Relaxed crystal structures

BaNb8O14 (Pbam), relaxed in r2SCAN:
{"group": "Pbam", "cell": {"a": 9.379, "b": 10.283, "c": 5.956}, "sites": [["Ba", "2a", 0, 0, 0], ["Nb", "4g", 0.119, 0.3351, 0], ["Nb", "4h", 0.1185, 0.8368, 0.5], ["Nb", "8i", 0.1238, 0.5763, 0.2311], ["O", "2b", 0, 0, 0.5], ["O", "2d", 0, 0.5, 0.5], ["O", "4g", 0.2431, 0.1554, 0], ["O", "4h", 0.2305, 0.6789, 0.5], ["O", "8i", 0.0063, 0.7534, 0.2477], ["O", "8i", 0.2435, 0.9127, 0.2508]]}

BaNb2O4 (Pbcm), relaxed in r2SCAN:
{"group": "Pbcm", "cell": {"a": 5.12, "b": 13.248, "c": 5.907}, "sites": [["Ba", "4d", 0.2915, 0.9962, 0.25], ["Nb", "4d", 0.3467, 0.252, 0.25], ["Nb", "4c", 0.8481, 0.25, 0], ["O", "4d", 0.0118, 0.1549, 0.25], ["O", "4d", 0.0185, 0.3481, 0.25], ["O", "8e", 0.5127, 0.1513, 0.0045]]}

BaNb2O4 (P212121), relaxed in r2SCAN:
{"group": "P2_12_12_1", "cell": {"a": 5.12, "b": 5.907, "c": 13.25}, "sites": [["Ba", "4a", 0.2904, 0.1258, 0.7459], ["Nb", "4a", 0.3455, 0.1255, 0.0013], ["Nb", "4a", 0.3457, 0.6247, 0.9993], ["O", "4a", 0.0098, 0.1234, 0.9047], ["O", "4a", 0.0182, 0.6262, 0.903], ["O", "4a", 0.5091, 0.3719, 0.9004], ["O", "4a", 0.511, 0.8784, 0.9015]]}

BaNb2O4 (Pbcn), relaxed in r2SCAN:
{"group": "Pbcn", "cell": {"a": 13.287, "b": 5.89, "c": 5.132}, "sites": [["Ba", "4c", 0, 0.2247, 0.25], ["Nb", "8d", 0.2484, 0.1264, 0.8756], ["O", "8d", 0.1506, 0.1217, 0.5464], ["O", "8d", 0.1547, 0.6158, 0.5389]]}

BaNb2O4 (Cmm2), relaxed in r2SCAN:
{"group": "Cmm2", "cell": {"a": 5.905, "b": 13.255, "c": 5.12}, "sites": [["Ba", "2a", 0, 0, 0.3], ["Ba", "2b", 0, 0.5, 0.7168], ["Nb", "4e", 0, 0.2525, 0.3496], ["Nb", "4c", 0.25, 0.25, 0.8506], ["O", "4e", 0, 0.1553, 0.0142], ["O", "4e", 0, 0.3484, 0.0201], ["O", "8f", 0.246, 0.1513, 0.5162]]}

BaNb2O4 (Cmm2), relaxed in r2SCANh:
{"group": "Cmm2", "cell": {"a": 5.889, "b": 13.226, "c": 5.105}, "sites": [["Ba", "2a", 0, 0, 0.3], ["Ba", "2b", 0, 0.5, 0.7165], ["Nb", "4e", 0, 0.2525, 0.3494], ["Nb", "4c", 0.25, 0.25, 0.8503], ["O", "4e", 0, 0.1554, 0.0142], ["O", "4e", 0, 0.3482, 0.0197], ["O", "8f", 0.246, 0.1514, 0.516]]}
